Relaxed surfaces of PtZn3 (Pm-3m)

Miller indices refer to the conventional cell with roughly a = 3.8 Å. A slab's termination, or an adsorbate's site, needn't be the most stable one. Unless it was free, the lattice is the bulk crystal's, which may come from another functional.

A (111) slab with O added as an adsorbate (OPt12Zn36), relaxed in RPBE with the first 24 atoms held:
49
Lattice="8.2945 4.7888 0 0 9.5776 0 0 0 20.9924" pbc="T T F"
Zn 1.357 2.409 5.676
Zn 4.173 2.409 5.676
Zn 0 4.759 5.676
Zn 5.53 4.759 5.676
Zn 1.408 7.198 5.676
Zn 4.122 7.198 5.676
Zn 6.938 7.198 5.676
Zn 2.765 9.548 5.676
Zn 6.887 11.987 5.676
Pt 0 0 5.928
Pt 2.765 4.789 5.928
Pt 5.53 9.578 5.928
Zn 1.373 0.793 8.056
Zn 2.765 3.203 8.056
Zn 1.392 5.581 8.056
Zn 4.138 5.581 8.056
Zn 6.922 5.581 8.056
Zn 0 7.992 8.056
Zn 5.53 7.992 8.056
Zn 4.157 10.37 8.056
Zn 6.903 10.37 8.056
Pt 0 3.193 8.295
Pt 5.53 3.193 8.295
Pt 2.765 7.981 8.295
Pt 2.765 1.596 10.196
Pt 0 6.385 10.204
Pt 5.53 6.385 10.196
Zn 0 1.616 10.413
Zn 4.164 3.981 10.413
Zn 4.131 8.77 10.413
Zn 1.385 4.004 10.485
Zn 2.755 6.376 10.485
Zn 1.369 8.775 10.485
Zn 6.909 8.793 10.485
Zn 5.54 11.165 10.485
Zn 6.925 13.564 10.485
Pt 0 0.133 12.549
Pt 2.88 4.722 12.549
Pt 5.414 9.511 12.549
Zn 1.447 2.408 12.852
Zn 5.574 4.838 12.852
Zn 4.167 7.12 12.852
Zn 6.848 7.197 12.852
Zn 2.72 9.626 12.852
Zn 4.127 11.909 12.852
Zn 0 4.664 12.993
Zn 1.49 7.245 12.993
Zn 6.804 12.034 12.993
O 0 6.385 13.878

A (111) slab with O added as an adsorbate (OPt12Zn36), relaxed in RPBE with the first 24 atoms held:
49
Lattice="8.2945 4.7888 0 0 9.5776 0 0 0 20.9924" pbc="T T F"
Zn 1.357 2.409 5.676
Zn 4.173 2.409 5.676
Zn 0 4.759 5.676
Zn 5.53 4.759 5.676
Zn 1.408 7.198 5.676
Zn 4.122 7.198 5.676
Zn 6.938 7.198 5.676
Zn 2.765 9.548 5.676
Zn 6.887 11.987 5.676
Pt 0 0 5.928
Pt 2.765 4.789 5.928
Pt 5.53 9.578 5.928
Zn 1.373 0.793 8.056
Zn 2.765 3.203 8.056
Zn 1.392 5.581 8.056
Zn 4.138 5.581 8.056
Zn 6.922 5.581 8.056
Zn 0 7.992 8.056
Zn 5.53 7.992 8.056
Zn 4.157 10.37 8.056
Zn 6.903 10.37 8.056
Pt 0 3.193 8.295
Pt 5.53 3.193 8.295
Pt 2.765 7.981 8.295
Pt 2.75 1.605 10.176
Pt 0 6.368 10.176
Pt 5.545 6.394 10.176
Zn 4.15 3.994 10.441
Zn 2.769 6.385 10.439
Zn 1.38 8.776 10.439
Zn 4.145 8.783 10.439
Zn 5.525 11.175 10.441
Zn 6.913 13.564 10.441
Zn 0 1.609 10.523
Zn 1.372 3.985 10.523
Zn 6.923 8.773 10.523
Pt 2.876 4.856 12.55
Pt 0.002 9.447 12.55
Pt 5.416 9.641 12.55
Zn 1.375 7.139 12.848
Zn 4.189 7.199 12.848
Zn 2.73 9.606 12.848
Zn 4.111 2.414 12.859
Zn 5.564 4.811 12.859
Zn 6.914 11.931 12.859
Zn 1.549 2.307 13.19
Zn 6.753 7.083 13.19
Zn 8.287 9.765 13.19
O 0 3.193 13.911

A (111) slab with CO added as an adsorbate (COPt12Zn36), relaxed in RPBE with the first 24 atoms held:
50
Lattice="8.2945 4.7888 0 0 9.5776 0 0 0 20.9924" pbc="T T F"
Zn 1.357 2.409 5.676
Zn 4.173 2.409 5.676
Zn 0 4.759 5.676
Zn 5.53 4.759 5.676
Zn 1.408 7.198 5.676
Zn 4.122 7.198 5.676
Zn 6.938 7.198 5.676
Zn 2.765 9.548 5.676
Zn 6.887 11.987 5.676
Pt 0 0 5.928
Pt 2.765 4.789 5.928
Pt 5.53 9.578 5.928
Zn 1.373 0.793 8.056
Zn 2.765 3.203 8.056
Zn 1.392 5.581 8.056
Zn 4.138 5.581 8.056
Zn 6.922 5.581 8.056
Zn 0 7.992 8.056
Zn 5.53 7.992 8.056
Zn 4.157 10.37 8.056
Zn 6.903 10.37 8.056
Pt 0 3.193 8.295
Pt 5.53 3.193 8.295
Pt 2.765 7.981 8.295
Pt 2.767 1.598 10.163
Pt 0 6.383 10.163
Pt 5.527 6.387 10.163
Zn 0 1.553 10.519
Zn 1.377 3.982 10.454
Zn 4.158 3.991 10.454
Zn 6.95 4.013 10.519
Zn 2.76 6.395 10.454
Zn 1.344 8.802 10.519
Zn 4.137 8.78 10.454
Zn 6.918 8.771 10.454
Zn 5.535 11.184 10.454
Pt 2.765 4.789 12.575
Pt 5.53 9.579 12.575
Zn 1.461 2.416 12.756
Zn 5.472 4.848 12.757
Zn 1.361 7.105 12.756
Zn 6.833 7.205 12.757
Zn 2.822 9.637 12.755
Zn 6.933 11.894 12.757
Pt 0 0.003 12.912
Zn 4.139 2.391 12.854
Zn 0 4.799 12.854
Zn 4.155 7.18 12.854
C 0.004 9.576 14.799
O 0.006 9.571 15.958
